Relaxed point defects in SbKLi2 (Fm-3m)

Each is one defect in a periodic cell, named by the atoms that it adds and removes. Nearby atoms may have rearranged, and its site needn't be the most stable one. Unless it was free, the lattice is the bulk crystal's, which may come from another functional.

One interstitial Sb atom (K12Li24Sb13, charge +1, atomic moments summing to 0.9 μB), loosely relaxed in r2SCAN+rVV10:
49
Lattice="0 7.1593 -7.1593 0 -7.1593 -7.1593 -10.7389 0 -3.5796" pbc="T T T"
K -10.719 -0.005 -14.583
Sb -7.123 0.01 -14.366
K -3.343 -0.002 -14.335
Li -8.9 -1.691 -12.665
Li -8.874 1.696 -12.676
Li -5.33 -1.679 -12.571
Li -5.336 1.676 -12.599
Li -1.921 -2.159 -12.469
Li -1.865 2.153 -12.49
Sb -3.568 -0.015 -10.795
K -10.729 3.01 -10.754
Sb -10.655 -5.859 -10.719
K -3.715 -3.596 -10.726
Sb -7.145 -3.485 -10.743
Sb -10.736 0.007 -10.741
K -7.195 0.01 -10.75
Sb -7.161 3.5 -10.747
K -3.737 3.554 -10.749
Li -1.819 -1.686 -9.096
Li -1.841 1.678 -9.104
Li -1.861 -4.986 -8.959
Li -5.381 -1.694 -8.965
Li -1.931 4.993 -9.029
Li -5.379 5.498 -8.96
Li -5.359 -5.499 -8.939
Li -8.809 -4.99 -8.874
Li -5.357 1.693 -8.932
Li -8.882 4.981 -8.946
Li -8.9 -1.68 -8.805
Li -8.918 1.686 -8.809
K -7.004 -3.555 -7.153
Sb -3.58 -3.5 -7.155
K -3.539 -0.01 -7.15
Sb -3.595 3.485 -7.158
K -7.026 3.596 -7.176
Sb -0.084 5.87 -7.184
K -0.017 -3.024 -7.15
Sb -7.171 0.013 -7.106
Li -8.876 -2.155 -5.41
Li -8.816 2.159 -5.433
Li -5.403 -1.676 -5.305
Li -5.41 1.678 -5.332
Li -1.861 -1.699 -5.223
Li -1.839 1.69 -5.23
Sb -0.001 -3.58 -3.582
K -7.396 0.002 -3.566
Sb -0.001 3.579 -3.582
Sb -3.615 -0.012 -3.535
K -0.016 0.004 -3.32

One interstitial Sb atom (K12Li24Sb13, charge +3), loosely relaxed in r2SCAN+rVV10:
49
Lattice="0 7.1593 -7.1593 0 -7.1593 -7.1593 -10.7389 0 -3.5796" pbc="T T T"
Sb -7.236 0.162 -14.418
Sb -0.041 0.067 -14.255
K -3.704 -0.011 -14.228
Li -8.973 1.949 -12.804
Li -1.757 -1.788 -12.612
Li -8.984 -1.735 -12.513
Li -1.801 1.929 -12.5
Li -5.097 2.009 -12.464
Li -5.219 -1.728 -12.198
Sb -6.994 3.726 -10.964
K -10.723 -3.591 -10.866
K -7.268 0.191 -10.889
K -10.664 3.486 -10.86
Sb -7.135 -3.432 -10.762
Sb -3.629 0.106 -10.7
K -0.178 0.104 -10.668
K -3.417 -3.453 -10.646
K -3.448 3.71 -10.642
Li -5.381 -5.257 -9.06
Li -5.498 -1.544 -9.121
Li -5.392 5.594 -9.146
Li -9.006 -1.783 -9.028
Li -5.261 1.819 -8.987
Sb -8.904 5.546 -8.996
Li -8.979 -5.199 -8.923
Li -2.175 -5.399 -8.796
Li -1.909 1.786 -8.85
Li -8.116 2.632 -8.804
Li -1.997 -1.575 -8.727
Li -9.69 0.998 -8.749
Li -1.826 5.298 -8.733
Sb -7.31 0.227 -7.37
K -7.058 -3.393 -7.273
Sb -0.126 -0.042 -7.251
Sb -10.586 3.532 -7.307
Sb -10.7 -3.506 -7.196
Sb -3.543 -3.539 -7.107
K -3.756 0.06 -7.069
Sb -3.479 3.629 -7.094
K -6.807 3.88 -6.963
Li -8.785 2 -5.632
Li -8.907 -1.757 -5.539
Li -1.696 -1.798 -5.456
Li -1.848 1.801 -5.475
Li -5.192 -1.792 -5.262
Li -5.199 2.051 -5.233
K -7.155 0.258 -3.844
Sb -3.633 0.135 -3.521
K -0.24 -0.072 -3.305

One interstitial K atom (K13Li24Sb12, charge +1), loosely relaxed in r2SCAN+rVV10:
49
Lattice="0 7.1593 -7.1593 0 -7.1593 -7.1593 -10.7389 0 -3.5796" pbc="T T T"
K -3.417 0.095 -14.354
Sb -6.897 -0.044 -14.16
K -10.375 -0.198 -14.091
Li -1.641 -1.937 -12.636
Li -5.21 -1.761 -12.585
Li -5.276 1.852 -12.564
Li -1.125 0.837 -12.367
Li -8.738 1.722 -12.372
Li -8.675 -1.873 -12.339
Li -2.373 2.716 -12.252
Sb -10.662 6.961 -10.895
K -10.687 -3.633 -10.783
Sb -6.9 -3.461 -10.811
K -3.438 -3.446 -10.756
Sb -3.336 0.155 -10.83
K -10.703 3.432 -10.819
Sb -7.127 3.579 -10.763
Sb -10.597 -0.051 -10.707
K -6.915 0.044 -10.709
K -3.779 3.868 -10.514
Li -1.685 -5.388 -9.107
Li -8.798 -1.702 -9.07
Li -1.739 1.848 -9.141
Li -8.913 5.183 -9.1
K -8.785 -5.383 -9.016
Li -5.183 -5.284 -9.013
Li -5.317 -1.789 -8.888
Li -1.668 -1.739 -8.913
Li -8.861 1.757 -8.947
Li -5.289 1.838 -8.885
Li -1.697 5.333 -8.947
Li -5.328 5.572 -8.734
K -7.126 -3.55 -7.152
Sb -3.535 -3.435 -7.234
K -10.629 -0.077 -7.2
Sb -7.042 0.015 -7.188
K -3.432 0.122 -7.212
Sb -10.629 3.525 -7.178
K -7.062 3.611 -7.178
Sb -3.497 3.617 -7.14
Li -5.237 -1.677 -5.525
Li -8.823 1.762 -5.531
Li -1.737 -1.655 -5.391
Li -5.224 1.891 -5.36
Li -8.873 -1.818 -5.316
Li -1.693 1.802 -5.295
Sb -0.143 -3.589 -3.636
K -7.005 -0.012 -3.629
Sb -3.489 0.11 -3.607

Sb in place of one K atom (K11Li24Sb13, charge +2), loosely relaxed in r2SCAN+rVV10:
48
Lattice="0 7.1593 -7.1593 0 -7.1593 -7.1593 -10.7389 0 -3.5796" pbc="T T T"
Sb -7.09 0.215 -14.401
K -3.585 0.08 -14.285
Sb -10.707 -3.554 -14.241
K -10.618 0.018 -14.2
Sb -0.085 0.075 -14.221
Li -8.728 2.1 -12.744
Li -5.135 -1.704 -12.473
Li -1.776 -1.715 -12.524
Li -5.439 1.847 -12.384
Li -1.69 1.554 -12.293
Li -9.296 -1.915 -12.243
K -7.282 0.02 -10.769
K -3.551 3.615 -10.787
K -3.542 -3.554 -10.745
Sb -3.612 0.029 -10.707
Sb -7.161 3.599 -10.71
Sb -0.043 3.566 -10.742
Sb -7.162 -3.611 -10.625
Li -5.195 -5.605 -9.234
Li -1.759 -5.504 -9.064
Li -1.804 -1.617 -9.055
Li -9.115 5.356 -9.073
Li -9.114 -5.291 -8.959
Li -5.258 5.383 -9.043
Li -5.432 -1.601 -8.944
Li -8.984 1.806 -8.915
Li -5.364 1.804 -8.948
Li -1.851 1.777 -8.904
Li -1.834 5.427 -8.874
Li -8.855 -1.958 -8.79
Sb -6.74 -3.956 -7.603
Sb -3.866 -3.596 -7.255
Sb -7.132 0.044 -7.187
K -0.013 3.593 -7.222
K -0.339 -3.587 -7.057
K -3.596 -0.001 -7.114
Sb -0.079 -0.039 -7.1
Sb -3.615 3.641 -7.137
K -7.161 3.686 -7.115
K -10.584 -0.045 -7.02
Li -8.497 -2.227 -5.836
Li -5.583 -1.911 -5.527
Li -5.303 1.734 -5.402
Li -1.726 1.749 -5.331
Li -9.086 1.846 -5.267
Li -1.654 -1.521 -5.131
K -7.278 -0.049 -3.66
Sb -3.539 0.001 -3.601

Sb in place of one K atom (K11Li24Sb13, charge -2), loosely relaxed in r2SCAN+rVV10:
48
Lattice="0 7.1593 -7.1593 0 -7.1593 -7.1593 -10.7389 0 -3.5796" pbc="T T T"
Li -8.902 1.369 -15.867
Sb -7.145 -0.215 -14.299
Sb -10.713 -3.581 -14.243
K -3.543 0.106 -14.021
Sb -0.01 0.075 -14.037
Li -5.96 2.283 -13.378
Li -8.657 2.202 -13.103
Li -8.859 -1.93 -12.638
Li -5.295 -1.839 -12.599
Li -1.707 -1.769 -12.352
Li -1.661 1.898 -12.36
Sb -6.982 -3.594 -11.332
Sb -7.222 3.575 -10.975
K -7.12 0.057 -10.87
K -3.834 3.573 -10.836
K -10.682 3.591 -10.713
K -3.59 -3.572 -10.595
Sb -3.53 -0.102 -10.487
Sb -0.316 3.577 -10.466
K -10.387 -3.58 -10.413
K -0.058 0.03 -10.38
Li -5.205 1.575 -8.864
Li -9.053 1.671 -8.892
Li -2.013 5.25 -8.854
Li -9.05 5.493 -8.891
Li -5.221 5.581 -8.856
Li -5.391 -5.396 -8.836
Li -5.437 -1.73 -8.829
Li -2.003 1.913 -8.843
Li -1.761 -5.256 -8.696
Li -1.747 -1.901 -8.696
Li -8.906 -1.369 -8.704
Sb -7.446 -3.577 -8.496
K -7.094 3.574 -7.483
Sb -7.133 0.207 -7.138
Sb -3.572 3.586 -7.084
Sb -3.386 -3.577 -7.036
K -3.53 -0.099 -6.869
Sb -0.004 -0.074 -6.883
Li -5.916 -2.277 -6.207
Li -8.625 -2.223 -5.96
Li -8.854 1.914 -5.483
Li -5.277 1.824 -5.43
Li -1.677 -1.894 -5.19
Li -1.682 1.779 -5.192
K -7.115 -0.055 -3.703
Sb -3.532 0.106 -3.332
K -0.053 -0.038 -3.207

Sb in place of one K atom (K11Li24Sb13, charge -4), relaxed in r2SCAN+rVV10:
48
Lattice="0 7.1593 -7.1593 0 -7.1593 -7.1593 -10.7389 0 -3.5796" pbc="T T T"
Sb -7.168 -0.292 -14.314
Sb -0.01 -0.003 -14.289
K -10.7 0.087 -14.289
K -3.634 0.103 -14.333
Li -5.784 2.022 -12.851
Li -8.657 2.085 -12.79
Li -8.9 -1.85 -12.584
Li -5.383 -1.857 -12.593
Li -1.805 -1.735 -12.535
Li -1.778 1.859 -12.525
Sb -7.09 -3.592 -11.027
K -3.805 3.595 -10.889
Sb -3.552 -0.004 -10.752
K -10.723 3.59 -10.781
K -3.59 -3.568 -10.695
K -7.149 -0.004 -10.749
Sb -0.378 3.595 -10.657
K -10.508 -3.58 -10.578
Sb -7.202 3.593 -10.483
Li -1.922 1.86 -9.001
Li -1.922 5.326 -9.005
Li -1.671 -5.313 -8.886
Li -1.656 -1.843 -8.89
Li -8.934 1.839 -8.912
Li -5.398 1.834 -8.91
Li -8.929 5.336 -8.898
Li -5.425 5.33 -8.872
Li -8.555 -5.202 -8.66
Li -5.622 -5.015 -8.718
Li -5.679 -2.093 -8.693
Li -8.556 -2.005 -8.655
Sb -7.187 -3.607 -7.201
Sb -3.221 -3.564 -7.218
K -3.607 -0.075 -7.173
Sb -7.138 0.268 -7.171
K -7.159 3.569 -7.171
K -10.681 -0.091 -7.125
Sb -0.008 0.02 -7.133
Sb -3.546 3.597 -7.149
Li -5.776 -2.043 -5.74
Li -8.679 -2.171 -5.644
Li -1.79 -1.841 -5.359
Li -1.761 1.748 -5.353
Li -8.88 1.832 -5.433
Li -5.374 1.84 -5.424
K -7.142 -0.013 -3.594
Sb -3.544 0.033 -3.584
Sb -0.02 3.564 -3.592

Sb in place of one K atom (K11Li24Sb13, charge -1, atomic moments summing to 0.5 μB), loosely relaxed in r2SCAN+rVV10:
48
Lattice="0 7.1593 -7.1593 0 -7.1593 -7.1593 -10.7389 0 -3.5796" pbc="T T T"
Li -8.945 1.313 -15.897
Sb -7.132 -0.224 -14.295
Sb -10.696 -3.586 -14.242
Sb -0.023 0.044 -14.092
K -3.576 0.102 -14.043
Li -5.964 2.276 -13.304
Li -8.645 2.125 -13.015
Li -8.84 -1.895 -12.599
Li -5.296 -1.818 -12.56
Li -1.696 -1.78 -12.389
Li -1.67 1.792 -12.364
Sb -7.002 -3.568 -11.131
K -7.087 0.105 -10.858
Sb -7.214 3.591 -10.933
K -3.777 3.564 -10.841
K -10.676 3.586 -10.748
K -3.544 -3.582 -10.643
Sb -0.193 3.551 -10.588
K -10.498 -3.578 -10.515
Sb -3.512 -0.081 -10.514
K -0.029 -0.03 -10.422
Li -5.186 1.609 -8.86
Li -9.042 1.732 -8.903
Li -9.03 5.434 -8.911
Li -5.213 5.542 -8.873
Li -5.414 -5.406 -8.835
Li -5.462 -1.76 -8.835
Li -8.888 -1.292 -8.776
Li -1.947 1.795 -8.808
Li -1.96 5.361 -8.809
Li -1.806 -5.307 -8.749
Li -1.805 -1.862 -8.746
Sb -7.615 -3.583 -8.366
K -7.079 3.583 -7.421
Sb -3.501 -3.578 -7.104
Sb -7.119 0.227 -7.134
Sb -3.546 3.584 -7.106
K -3.56 -0.096 -6.885
Sb -0.007 -0.05 -6.933
Li -5.907 -2.224 -6.096
Li -8.607 -2.155 -5.889
Li -8.836 1.91 -5.462
Li -5.302 1.817 -5.4
Li -1.7 -1.805 -5.195
Li -1.668 1.776 -5.228
K -7.112 -0.064 -3.682
Sb -3.513 0.078 -3.365
K -0.017 -0.01 -3.26

Sb in place of one K atom (K11Li24Sb13, charge -3, atomic moments summing to 0.5 μB), loosely relaxed in r2SCAN+rVV10:
48
Lattice="0 7.1593 -7.1593 0 -7.1593 -7.1593 -10.7389 0 -3.5796" pbc="T T T"
Sb -10.732 0.078 -17.599
Sb -7.114 -0.261 -14.322
Sb -10.692 -3.578 -14.22
K -3.585 0.143 -14.058
K -10.728 0.066 -13.947
Li -6.06 2.289 -13.411
Li -8.711 2.272 -13.082
Li -5.325 -1.932 -12.668
Li -8.786 -2.005 -12.624
Li -1.693 -1.685 -12.343
Li -1.686 1.878 -12.318
Sb -6.921 -3.602 -11.246
K -7.078 0.084 -10.915
Sb -7.246 3.572 -10.866
K -3.876 3.586 -10.878
K -10.727 3.588 -10.677
K -3.505 -3.563 -10.649
Sb -3.496 -0.089 -10.51
Sb -10.731 -0.074 -10.441
Sb -0.456 3.601 -10.391
K -10.335 -3.583 -10.298
Li -5.517 -5.19 -8.953
Li -5.589 -1.92 -8.96
Li -5.21 1.596 -8.894
Li -9.012 1.694 -8.911
Li -2.053 1.917 -8.856
Li -2.056 5.263 -8.855
Li -9.004 5.463 -8.912
Li -5.215 5.552 -8.855
Li -8.738 -5.866 -8.796
Li -1.72 -5.246 -8.68
Li -1.691 -1.905 -8.678
Li -8.794 -1.318 -8.747
Sb -7.626 -3.589 -8.144
K -7.088 3.564 -7.482
Sb -7.098 0.233 -7.174
Sb -3.394 -3.577 -7.068
Sb -3.557 3.595 -7.094
K -3.574 -0.133 -6.909
K -10.737 -0.06 -6.773
Li -6.013 -2.316 -6.283
Li -8.677 -2.269 -5.908
Li -5.292 1.914 -5.501
Li -8.777 1.969 -5.464
Li -1.702 -1.861 -5.154
Li -1.669 1.701 -5.176
K -7.035 -0.102 -3.757
Sb -3.495 0.11 -3.337

Sb in place of one Li atom (K12Li23Sb13, charge -2), loosely relaxed in r2SCAN+rVV10:
48
Lattice="0 7.1593 -7.1593 0 -7.1593 -7.1593 -10.7389 0 -3.5796" pbc="T T T"
Sb -10.21 1.054 -16.512
Li -8.972 -1.376 -15.755
Sb -10.669 -3.429 -14.201
Sb -6.866 -0.189 -14.19
K -3.325 0.002 -14.17
K -10.614 0.162 -13.657
Li -5.483 1.885 -12.784
Li -5.292 -1.918 -12.663
Li -8.662 -1.92 -12.533
Li -1.178 -1.096 -12.347
Li -8.911 1.977 -12.206
Li -1.786 2.008 -12.153
Sb -6.952 -3.492 -10.907
K -3.445 -3.47 -10.892
K -6.916 -0.015 -10.799
Sb -7.163 3.556 -10.82
K -3.794 3.652 -10.832
Sb -3.429 0.039 -10.659
Sb -10.658 0.094 -10.524
Sb -0.212 3.773 -10.518
Li -8.783 1.747 -9.089
Li -2.062 5.282 -9.063
Li -5.141 -5.405 -9.009
Li -1.723 -5.445 -9.02
Li -1.855 -1.844 -9.027
Li -8.763 -1.602 -8.995
Li -1.984 2.019 -8.966
Li -5.441 -1.994 -8.884
Li -5.229 1.678 -8.92
Li -5.339 5.436 -8.841
K -7.769 -4.217 -7.766
Sb -7.074 -0.086 -7.254
K -10.591 0.169 -7.334
Sb -3.598 -3.618 -7.211
K -7.178 3.443 -7.239
Sb -3.669 3.454 -7.239
K -3.546 -0.116 -7.135
K -0.057 -3.282 -7.042
K -0.092 3.592 -6.964
Li -5.707 -2.053 -5.726
Li -8.834 -1.997 -5.582
Li -5.37 1.744 -5.384
Li -1.889 1.711 -5.408
Li -1.788 -1.679 -5.083
Li -9.191 1.849 -4.967
K -7.271 0.014 -3.557
Sb -3.617 0.057 -3.608
Sb -0.062 -0.527 -0.83

Sb in place of one Li atom (K12Li23Sb13, charge -1, atomic moments summing to 0.5 μB), loosely relaxed in r2SCAN+rVV10:
48
Lattice="0 7.1593 -7.1593 0 -7.1593 -7.1593 -10.7389 0 -3.5796" pbc="T T T"
Sb -9.913 0.979 -16.215
Sb -10.656 -3.505 -14.258
Sb -6.969 -0.184 -14.201
K -3.473 0.003 -14.234
K -10.687 -0.113 -13.526
Li -5.475 1.834 -12.686
Li -8.579 -2.037 -12.593
Li -5.339 -1.865 -12.61
Li -1.179 -1.063 -12.348
Li -9.043 2.043 -12.29
Li -1.713 1.875 -12.083
K -3.421 -3.434 -10.982
Sb -6.942 -3.513 -10.903
K -3.757 3.663 -10.852
K -7.088 0.019 -10.772
Sb -7.223 3.599 -10.829
K -10.651 -3.504 -10.681
Sb -3.467 0.044 -10.687
Sb -10.736 0.064 -10.456
Sb -0.163 3.723 -10.536
Li -5.135 -5.302 -9.118
Li -1.831 -5.322 -9.057
Li -5.394 -1.912 -8.972
Li -5.239 1.701 -8.989
Li -8.962 1.806 -8.986
Li -1.954 1.988 -8.954
Li -2.006 5.299 -9.03
Li -1.941 -1.961 -8.892
Li -8.881 -1.625 -8.94
Li -5.352 5.447 -8.901
Li -8.901 5.502 -8.637
K -7.528 -4.009 -7.591
K -10.735 0.065 -7.257
K -7.079 3.443 -7.295
Sb -3.654 3.502 -7.287
Sb -3.606 -3.616 -7.22
Sb -7.136 -0.058 -7.227
K -3.586 -0.061 -7.141
K -0.127 3.678 -7.012
Li -5.67 -1.957 -5.648
Li -8.885 -1.877 -5.522
Li -1.842 1.704 -5.399
Li -8.95 1.772 -5.406
Li -5.353 1.776 -5.384
Li -1.778 -1.748 -5.263
K -7.195 0.065 -3.554
Sb -3.599 0.053 -3.607
Sb -0.106 -0.2 -0.657

K in place of one Sb atom (K13Li24Sb11, charge -1, atomic moments summing to 0.4 μB), relaxed in r2SCAN+rVV10:
48
Lattice="0 7.1593 -7.1593 0 -7.1593 -7.1593 -10.7389 0 -3.5796" pbc="T T T"
K -3.603 -0.046 -14.319
K -10.733 -0.001 -14.186
Sb -7.116 -0.006 -14.246
Li -8.976 -1.839 -12.469
Li -5.399 -1.701 -12.476
Li -5.351 1.676 -12.507
Li -8.962 1.853 -12.493
Li -1.939 -1.859 -12.257
Li -1.906 1.841 -12.244
K -3.708 -3.585 -10.75
K -10.731 -3.707 -10.737
Sb -7.155 -3.55 -10.727
K -7.213 0.024 -10.736
Sb -3.609 0.001 -10.68
Sb -7.206 3.61 -10.74
K -3.724 3.578 -10.738
Sb -0.008 3.572 -10.742
Li -1.921 -5.335 -9.236
Li -1.938 5.296 -9.209
Li -8.953 -1.838 -8.991
Li -5.402 -1.685 -8.973
Li -8.985 1.844 -8.98
Li -5.416 5.435 -8.953
Li -5.339 -5.451 -8.944
Li -1.768 -1.858 -8.925
Li -5.356 1.67 -8.927
Li -1.801 1.82 -8.916
Li -8.813 -5.309 -8.704
Li -8.831 5.316 -8.674
K -7.034 -3.593 -7.163
Sb -3.55 -3.626 -7.161
Sb -7.151 -0.015 -7.222
K -3.539 -0.039 -7.168
Sb -0.007 -0.007 -7.16
Sb -3.6 3.538 -7.174
K -0.025 3.69 -7.167
K -0.015 7.149 -7.157
K -7.051 3.57 -7.148
Li -8.852 -1.857 -5.655
Li -8.818 1.842 -5.637
Li -1.795 -1.87 -5.41
Li -5.402 -1.692 -5.401
Li -5.354 1.685 -5.43
Li -1.782 1.824 -5.431
Sb -3.638 -0.01 -3.661
K -0.02 -0.015 -3.723
K -7.143 0.03 -3.584
Sb -0.007 3.571 -3.582

One Sb vacancy (K23Li46Sb22, charge +3), relaxed in r2SCAN+rVV10:
91
Lattice="-7.1593 10.7389 -3.5796 -10.7389 -7.1593 3.5796 7.1593 3.5796 10.7389" pbc="T T T"
Li -9.269 8.611 -1.461
Li -5.059 8.611 -1.467
Sb -3.53 3.529 0.006
K -14.517 3.559 -0.005
Sb -10.783 3.566 0.015
K -7.18 3.57 -0.022
Sb -7.164 7.172 -0.041
K -10.869 7.043 0.123
K -3.463 7.025 0.096
Li -5.306 -1.712 1.717
Li -12.547 1.809 1.744
Li -5.379 1.768 1.743
Li -5.451 8.906 1.748
Li -12.448 -1.821 1.828
Li -8.966 -1.807 1.81
Li -8.937 1.796 1.794
Li -12.6 5.244 1.805
Li -8.981 5.301 1.827
Li -5.42 5.347 1.819
Li -1.701 5.307 1.828
Li -8.941 8.963 1.8
Li -2.108 2.107 2.133
K -7.157 -0.037 3.535
Sb -3.544 -0.015 3.547
K -0.018 -0.017 3.452
Sb -14.382 3.555 3.532
K -3.689 10.661 3.457
K -10.733 -3.717 3.593
Sb -7.217 -3.643 3.583
Sb -10.726 -0.036 3.596
K -10.763 3.542 3.591
Sb 0.009 3.534 3.557
Sb -7.176 3.573 3.555
K -7.196 7.146 3.57
Sb -10.733 7.156 3.626
Sb -3.594 7.161 3.6
K -0.001 7.159 3.58
K -3.688 3.678 3.707
Li -2.099 12.219 5.046
Li -8.955 -1.793 5.346
Li -8.92 1.725 5.304
Li -5.349 1.7 5.324
Li 1.697 1.743 5.331
Li -8.989 5.379 5.346
Li -5.372 8.915 5.308
Li -5.368 -1.757 5.432
Li -12.515 1.737 5.38
Li -1.75 1.779 5.394
Li -12.437 5.415 5.409
Li -1.82 5.433 5.436
Li 1.775 5.421 5.36
Li -5.391 5.458 5.417
Li -1.785 8.951 5.394
Li -8.641 -5.061 5.695
K -7.052 3.48 7.034
Sb -7.145 -0.003 7.14
Sb -0.006 0.002 7.116
Sb -0.014 7.194 7.146
K -0.006 10.875 7.147
K -3.544 0.012 7.17
Sb -10.749 3.625 7.183
Sb -3.564 3.585 7.186
K 0.022 3.616 7.15
Sb 3.643 3.602 7.209
Sb -7.196 7.173 7.194
K -3.583 7.195 7.206
Sb -3.522 10.8 7.157
K -7.049 -3.503 7.282
K -10.722 7.175 7.288
Li -8.632 5.051 8.607
Li -1.799 -1.806 8.94
Li -5.32 1.811 8.922
Li -9.039 1.851 8.913
Li -1.76 1.857 8.914
Li 1.861 1.913 8.935
Li -1.804 5.362 8.946
Li -1.773 8.966 8.93
Li 1.709 8.979 8.913
Li -5.289 -1.748 8.993
Li 1.807 5.349 8.996
Li -5.361 5.39 8.997
Li -5.434 8.87 9.024
K -7.277 0.133 10.645
K 0.129 0.115 10.617
Sb -7.21 3.629 10.734
Sb 0.044 3.592 10.725
K 3.777 3.599 10.745
Sb -3.575 -0.016 10.781
K -3.56 3.588 10.763
Li -5.681 -1.452 12.208
Li -1.47 -1.452 12.201

One Sb vacancy (K23Li46Sb22, charge +2, atomic moments summing to 0.3 μB), relaxed in r2SCAN+rVV10:
91
Lattice="-7.1593 10.7389 -3.5796 -10.7389 -7.1593 3.5796 7.1593 3.5796 10.7389" pbc="T T T"
Li -9.238 8.66 -1.529
Li -5.091 8.679 -1.549
Sb -3.563 3.545 0.002
K -14.477 3.578 -0.01
Sb -10.764 3.564 0.015
K -7.159 3.581 -0.021
Sb -7.158 7.167 -0.044
K -10.84 7.067 0.116
K -3.483 7.058 0.076
Li -5.464 8.947 1.715
Li -12.456 -1.841 1.836
Li -8.984 -1.821 1.817
Li -5.344 -1.736 1.758
Li -12.537 1.825 1.756
Li -8.946 1.803 1.777
Li -5.383 1.762 1.751
Li -12.562 5.256 1.831
Li -8.964 5.312 1.818
Li -1.72 5.3 1.808
Li -5.399 5.365 1.794
Li -8.911 9 1.771
Li -2.085 2.058 2.046
K -0.018 -0.008 3.297
K -7.185 -0.015 3.549
Sb -14.349 3.563 3.539
K -3.676 10.676 3.469
K -10.734 -3.773 3.591
Sb -7.185 -3.609 3.578
Sb -10.735 -0.041 3.595
Sb -3.573 -0.011 3.553
K -10.729 3.547 3.619
Sb 0.002 3.546 3.552
Sb -7.17 3.575 3.563
Sb -10.736 7.156 3.63
K -7.182 7.153 3.559
Sb -3.584 7.155 3.594
K 0 7.16 3.58
K -3.691 3.649 3.68
Li -2.073 12.268 5.12
Li -8.972 -1.81 5.339
Li -5.365 1.699 5.34
Li -1.744 1.738 5.348
Li 1.681 1.728 5.3
Li 1.786 5.403 5.348
Li -5.361 8.903 5.327
Li -5.378 -1.745 5.412
Li -8.921 1.744 5.359
Li -12.525 1.755 5.391
Li -12.42 5.432 5.439
Li -8.995 5.42 5.391
Li -1.818 5.416 5.38
Li -5.378 5.459 5.4
Li -1.768 8.969 5.4
Li -8.666 -5.108 5.619
Sb -7.155 0.002 7.147
Sb -0.002 0.002 7.109
K -7.05 3.509 7.063
K -0.012 3.612 7.12
Sb -0.007 7.199 7.143
K -0.007 10.93 7.148
K -3.558 0.006 7.18
Sb -10.741 3.615 7.186
Sb -3.571 3.585 7.177
Sb 3.611 3.597 7.202
Sb -7.167 7.169 7.189
K -3.555 7.173 7.19
Sb -3.554 10.769 7.161
K -7.063 -3.517 7.27
K -10.722 7.168 7.444
Li -8.657 5.102 8.694
Li -5.34 1.793 8.946
Li -1.776 1.846 8.922
Li -9.02 1.858 8.931
Li 1.822 1.903 8.906
Li -1.756 8.979 8.921
Li 1.716 8.999 8.905
Li -5.275 -1.789 9.024
Li -1.83 -1.841 8.969
Li 1.796 5.335 8.983
Li -5.357 5.397 8.989
Li -1.793 5.354 8.962
Li -5.396 8.894 8.983
K 0.102 0.09 10.623
K -7.257 0.1 10.662
Sb -7.178 3.612 10.736
Sb 0.023 3.591 10.723
Sb -3.583 -0.008 10.783
K -3.582 3.578 10.76
K 3.737 3.58 10.75
Li -5.649 -1.521 12.287
Li -1.501 -1.5 12.269

One K vacancy (K22Li46Sb23, charge -1), relaxed in r2SCAN+rVV10:
91
Lattice="-7.1593 10.7389 -3.5796 -10.7389 -7.1593 3.5796 7.1593 3.5796 10.7389" pbc="T T T"
Li -8.954 8.969 -1.782
Li -5.399 8.98 -1.817
K -14.318 3.624 0.045
Sb -10.723 3.567 -0.021
K -7.157 3.579 -0.001
Sb -3.574 3.592 -0.013
K -10.775 7.162 0.049
Sb -7.167 7.181 0.009
K -3.589 7.197 -0.007
Li -12.527 -1.79 1.796
Li -8.983 -1.771 1.811
Li -5.337 -1.767 1.806
Li -12.504 1.808 1.775
Li -8.965 1.796 1.8
Li -5.36 1.776 1.791
Li -1.782 1.757 1.761
Li -8.967 5.344 1.776
Li -5.369 5.379 1.786
Li -1.777 5.409 1.765
Li -8.945 8.989 1.774
Li -5.405 8.973 1.818
Li -12.813 5.649 2.067
K -3.583 10.785 3.537
K -10.697 -3.567 3.63
Sb -7.156 -3.574 3.593
Sb -10.763 0.041 3.563
K -7.167 -0.046 3.622
Sb -3.549 0.022 3.552
K 0.044 0.053 3.575
Sb -14.333 3.597 3.582
K -10.793 3.628 3.572
Sb -7.167 3.577 3.579
K -3.55 3.587 3.567
Sb 0.01 3.584 3.574
Sb -10.753 7.156 3.585
K -7.191 7.151 3.593
Sb -3.578 7.161 3.578
Li 2.066 2.073 5.086
Li -12.804 5.636 5.1
Li -8.993 1.781 5.347
Li -5.337 1.763 5.339
Li -1.759 12.509 5.344
Li -1.801 1.749 5.39
Li -12.491 1.799 5.392
Li -8.965 5.332 5.391
Li -5.373 5.36 5.372
Li -1.777 5.395 5.384
Li -1.779 8.944 5.356
Li -5.384 8.962 5.37
Li -8.687 -5.104 5.627
Li -8.663 -2.071 5.649
Li -5.633 -2.058 5.634
Sb -3.575 3.559 7.149
K 0.035 3.574 7.108
Sb 3.574 3.575 7.143
K -10.782 7.152 7.107
K -10.688 -0.05 7.163
K -3.628 -0.051 7.172
Sb -7.148 -0.016 7.157
Sb -0.038 -0.025 7.192
Sb -10.719 3.541 7.174
K -7.153 3.543 7.163
Sb -7.167 7.148 7.172
K -3.586 7.16 7.159
Sb -0.02 7.172 7.179
Sb -3.597 10.74 7.163
K -0.009 10.735 7.166
Li -8.673 -2.064 8.675
Li -5.649 -2.071 8.674
Li -1.788 1.773 8.943
Li 1.75 1.768 8.935
Li -8.954 5.37 8.941
Li -1.778 5.368 8.94
Li 1.763 5.386 8.918
Li 1.798 8.944 8.94
Li -1.799 -1.756 8.976
Li -8.978 1.773 8.964
Li -5.345 1.763 8.978
Li -5.381 5.372 8.956
Li -5.348 8.935 8.98
Li -1.804 8.95 8.956
K -7.161 -0.046 10.691
Sb -7.162 3.579 10.738
K -3.576 3.586 10.733
Sb 0.013 3.58 10.736
K 3.579 3.579 10.691
Sb -10.758 7.143 10.699
Sb -3.561 0.022 10.78
K -0.003 0.001 10.786
Li -5.331 -1.765 12.515
Li -1.83 -1.811 12.542
